Relaxed surfaces of ScNb5C6 (C2/m)

Miller indices refer to the conventional cell with roughly a = 5.5 Å, b = 9.5 Å, c = 5.5 Å, beta = 109.5°. A slab's termination, or an adsorbate's site, needn't be the most stable one. Unless it was free, the lattice is the bulk crystal's, which may come from another functional.

A (10-1) slab (30 C, 25 Nb and 5 Sc atoms), relaxed in r2SCAN:
60
Lattice="6.3608 0 0 0 9.5331 0 0 0 23.9196" pbc="T T F"
C 3.172 0 7.434
C 6.356 0 7.438
Sc 1.586 4.767 7.413
C 6.329 3.139 7.464
C 3.22 3.151 7.46
C 3.22 6.382 7.46
C 6.329 6.394 7.464
Nb 1.59 1.568 7.623
Nb 4.776 1.583 7.63
Nb 4.754 4.767 7.595
Nb 4.776 7.95 7.63
Nb 1.59 7.965 7.623
C 4.754 4.767 9.649
Nb 0.026 0 9.737
C 1.575 1.6 9.695
C 4.793 1.604 9.687
C 1.592 4.767 9.677
C 1.575 7.933 9.695
C 4.793 7.929 9.687
Sc 3.181 0 9.767
Nb 0.046 3.237 9.766
Nb 3.118 3.212 9.759
Nb 0.046 6.296 9.766
Nb 3.118 6.321 9.759
C 6.334 0 11.95
C 0.004 3.165 11.949
C 0.004 6.368 11.949
C 3.198 0 11.97
Nb 1.585 1.555 11.96
Nb 4.766 1.574 11.96
C 3.167 3.165 11.971
Nb 1.585 4.767 11.96
Sc 4.766 4.767 11.96
C 3.167 6.368 11.971
Nb 1.585 7.978 11.96
Nb 4.766 7.959 11.96
Nb 3.144 0 14.183
Sc 6.35 0 14.153
C 1.596 1.6 14.224
C 4.739 1.604 14.233
Nb 0.053 3.212 14.161
Nb 3.125 3.237 14.154
C 1.578 4.767 14.243
Nb 0.053 6.321 14.161
Nb 3.125 6.296 14.154
C 1.596 7.933 14.224
C 4.739 7.929 14.233
C 4.777 4.767 14.27
Nb 1.581 1.568 16.297
Nb 4.755 1.583 16.29
Nb 4.778 4.767 16.324
Nb 4.755 7.95 16.29
Nb 1.581 7.965 16.297
C 3.175 0 16.482
C 6.36 0 16.486
C 3.202 3.139 16.456
C 6.311 3.151 16.46
Sc 1.585 4.767 16.507
C 3.202 6.394 16.456
C 6.311 6.382 16.46

A (131) slab (30 C, 25 Nb and 5 Sc atoms), relaxed in r2SCAN:
60
Lattice="7.1098 0 0 2.8484 8.5304 0 0 0 23.9435" pbc="T T F"
C 2.839 1.419 7.438
Sc 9.24 6.394 7.4
C 7.103 0.042 7.452
C 5.701 2.84 7.485
C 8.515 4.225 7.469
C 4.311 5.667 7.467
C 7.066 7.111 7.481
Nb 4.979 0.712 7.642
Nb 7.812 2.131 7.638
Nb 3.554 3.538 7.639
Nb 6.397 4.966 7.61
Nb 4.985 7.823 7.638
C 4.994 0.708 9.71
C 7.784 2.137 9.689
C 3.556 3.548 9.697
C 6.395 4.967 9.664
C 9.242 6.397 9.706
C 4.984 7.798 9.702
Nb 2.825 8.438 9.749
Sc 2.832 1.41 9.778
Nb 5.664 2.846 9.77
Nb 1.47 4.33 9.772
Nb 4.19 5.707 9.772
Nb 7.171 7.089 9.756
C 7.106 0.003 11.949
Nb 3.577 3.554 11.891
Nb 4.968 7.817 11.94
Nb 4.975 0.71 11.972
C 2.844 1.418 11.995
Nb 0.721 2.134 12.004
C 5.7 2.834 11.973
C 1.438 4.259 11.982
Sc 6.399 4.976 11.972
C 4.251 5.692 11.961
C 7.099 7.117 11.971
Nb 9.222 6.397 12.052
Sc 0.008 0.011 14.166
C 4.956 0.713 14.233
Nb 2.864 1.513 14.194
C 7.814 2.153 14.241
Nb 5.627 2.862 14.187
C 3.556 3.554 14.237
Nb 1.499 4.244 14.172
Nb 4.219 5.621 14.171
C 9.243 6.403 14.247
Nb 7.134 7.105 14.174
C 6.404 4.984 14.28
C 5.015 7.814 14.255
Nb 4.971 0.709 16.302
Nb 7.813 2.128 16.306
Nb 6.402 4.985 16.333
Nb 9.244 6.414 16.304
Nb 4.987 7.82 16.305
C 0.002 0.002 16.505
C 2.847 1.379 16.492
C 5.733 2.84 16.462
Sc 3.558 3.558 16.544
C 8.488 4.284 16.476
C 4.284 5.726 16.474
C 7.097 7.111 16.459
